Relaxed crystal structures

BaAg2SiSe4 (I-42m), relaxed in r2SCAN:
{"group": "I-42m", "cell": {"a": 7.086, "c": 8.375}, "sites": [["Ba", "2a", 0, 0, 0], ["Si", "2b", 0, 0, 0.5], ["Ag", "4d", 0, 0.5, 0.25], ["Se", "8i", 0.1877, 0.1877, 0.3469]]}

BaAg2SiO4 (I222), relaxed in r2SCAN:
{"group": "I222", "cell": {"a": 5.805, "b": 5.876, "c": 6.906}, "sites": [["Ba", "2a", 0, 0, 0], ["Si", "2c", 0, 0, 0.5], ["Ag", "4j", 0, 0.5, 0.2237], ["O", "8k", 0.163, 0.1636, 0.3633]]}

NaBaAgSiO4 (I-4), relaxed in r2SCAN:
{"group": "I-4", "cell": {"a": 5.74, "c": 6.974}, "sites": [["Ba", "2a", 0, 0, 0], ["Si", "2b", 0, 0, 0.5], ["Ag", "2c", 0, 0.5, 0.25], ["Na", "2d", 0, 0.5, 0.75], ["O", "8g", 0.1722, 0.161, 0.3655]]}

LiBaAgSiO4 (I-4), relaxed in r2SCAN:
{"group": "I-4", "cell": {"a": 5.463, "c": 7.12}, "sites": [["Ba", "2a", 0, 0, 0], ["Si", "2b", 0, 0, 0.5], ["Ag", "2c", 0, 0.5, 0.25], ["Li", "2d", 0, 0.5, 0.75], ["O", "8g", 0.1996, 0.1432, 0.3661]]}

BaAgCuSiSe4 (I-4), relaxed in r2SCAN:
{"group": "I-4", "cell": {"a": 6.855, "c": 8.527}, "sites": [["Ba", "2a", 0, 0, 0], ["Si", "2b", 0, 0, 0.5], ["Ag", "2c", 0, 0.5, 0.25], ["Cu", "2d", 0, 0.5, 0.75], ["Se", "8g", 0.2066, 0.1756, 0.3456]]}

NaBaAgSiO4 (P-421m), relaxed in r2SCAN:
{"group": "P-42_1m", "cell": {"a": 5.741, "c": 6.976}, "sites": [["Ag", "2a", 0, 0, 0], ["Na", "2b", 0, 0, 0.5], ["Ba", "2c", 0, 0.5, 0.7531], ["Si", "2c", 0, 0.5, 0.2628], ["O", "4e", 0.1669, 0.6669, 0.1258], ["O", "4e", 0.6667, 0.1667, 0.6057]]}

NaBaAgSiO4 (P-42c), relaxed in r2SCAN:
{"group": "P-42c", "cell": {"a": 5.744, "c": 6.965}, "sites": [["Ag", "2e", 0, 0, 0], ["Na", "2f", 0.5, 0.5, 0], ["Ba", "2b", 0.5, 0, 0.25], ["Si", "2d", 0, 0.5, 0.25], ["O", "8n", 0.1722, 0.6611, 0.1155]]}

BaAgCuSe2 (Pnma), relaxed in r2SCAN:
{"group": "Pnma", "cell": {"a": 9.966, "b": 4.278, "c": 11.184}, "sites": [["Ba", "4c", 0.26, 0.75, 0.3185], ["Cu", "4c", 0.0569, 0.25, 0.0973], ["Ag", "4c", 0.4223, 0.75, 0.0465], ["Se", "4c", 0.4903, 0.25, 0.1914], ["Se", "4c", 0.1551, 0.75, 0.0348]]}

NaBaAgSiO4 (P213), relaxed in r2SCAN:
{"group": "P2_13", "cell": {"a": 7.946}, "sites": [["Na", "4a", 1.0067, 1.0067, 1.0067], ["Ba", "4a", 0.5359, 0.5359, 0.5359], ["Ag", "4a", 0.7947, 0.7947, 0.7947], ["Si", "4a", 0.2809, 0.2809, 0.2809], ["O", "4a", 0.1636, 0.1636, 0.1636], ["O", "12b", 0.4669, 0.3012, 0.1938]]}

NaBaAgSiO4 (P212121), relaxed in r2SCAN:
{"group": "P2_12_12_1", "cell": {"a": 7.979, "b": 7.917, "c": 8.019}, "sites": [["Na", "4a", 0.0292, 0.0101, -0.0044], ["Ba", "4a", 0.5228, 0.563, 0.4935], ["Ag", "4a", 0.7549, 0.8125, 0.8272], ["Si", "4a", 0.2758, 0.2933, 0.2829], ["O", "4a", 0.187, 0.2067, 0.1224], ["O", "4a", 0.4756, 0.3214, 0.2421], ["O", "4a", 0.1938, 0.4791, 0.3294], ["O", "4a", 0.2537, 0.1699, 0.4468]]}
